Relaxed point defects in Ba2AgO3 (Immm)

Each is one defect in a periodic cell, named by the atoms that it adds and removes. Nearby atoms may have rearranged, and its site needn't be the most stable one. Unless it was free, the lattice is the bulk crystal's, which may come from another functional.

One O vacancy (Ag9Ba18O26), relaxed in r2SCAN+rVV10:
53
Lattice="-5.5735 -6.4312 -6.7386 5.5735 -6.4312 -6.7386 0 -25.7247 -13.4771" pbc="T T T"
O -1.837 -32.164 -22.39
O 1.837 -32.164 -22.39
Ba 0 -30.012 -22.223
Ag -1.823 -32.154 -20.216
Ag 1.823 -32.154 -20.216
O -1.822 -30.012 -20.216
O 1.822 -30.012 -20.216
Ag -1.823 -27.87 -20.216
Ag 1.823 -27.87 -20.216
Ba -3.64 -30.012 -18.179
Ba 0 -30.012 -18.208
Ba 3.64 -30.012 -18.179
Ba 0 -25.712 -18.227
O -1.837 -27.86 -18.042
O 1.837 -27.86 -18.042
O -3.736 -21.429 -15.651
O 3.736 -21.429 -15.651
O 0 -25.556 -15.546
Ba -1.934 -23.581 -15.514
Ba 1.934 -23.581 -15.514
O 0 -21.606 -15.546
O 0 -17.15 -15.535
Ba -1.865 -19.334 -15.436
Ba 1.865 -19.334 -15.436
Ag 0 -25.577 -13.477
Ag 0 -21.585 -13.477
O -3.732 -19.294 -13.477
O 3.732 -19.294 -13.477
O 0 -19.167 -13.477
Ag -3.69 -17.15 -13.477
Ag 0 -17.15 -13.477
Ag 3.69 -17.15 -13.477
O 0 -15.132 -13.477
Ba -1.865 -19.334 -11.518
Ba 1.865 -19.334 -11.518
Ba -1.865 -14.966 -11.518
Ba 1.865 -14.966 -11.518
O 0 -21.606 -11.408
O 0 -17.15 -11.419
O 0 -12.694 -11.408
O -3.668 -17.15 -11.32
O 3.668 -17.15 -11.32
O -1.906 -10.719 -8.895
O 1.906 -10.719 -8.895
Ba 0 -12.85 -8.727
Ba 0 -8.587 -8.727
Ba -3.709 -8.535 -8.698
Ba 3.709 -8.535 -8.698
O -1.841 -8.575 -6.739
O 1.841 -8.575 -6.739
Ba 0 -8.587 -4.75
O -1.837 -6.44 -4.564
O 1.837 -6.44 -4.564
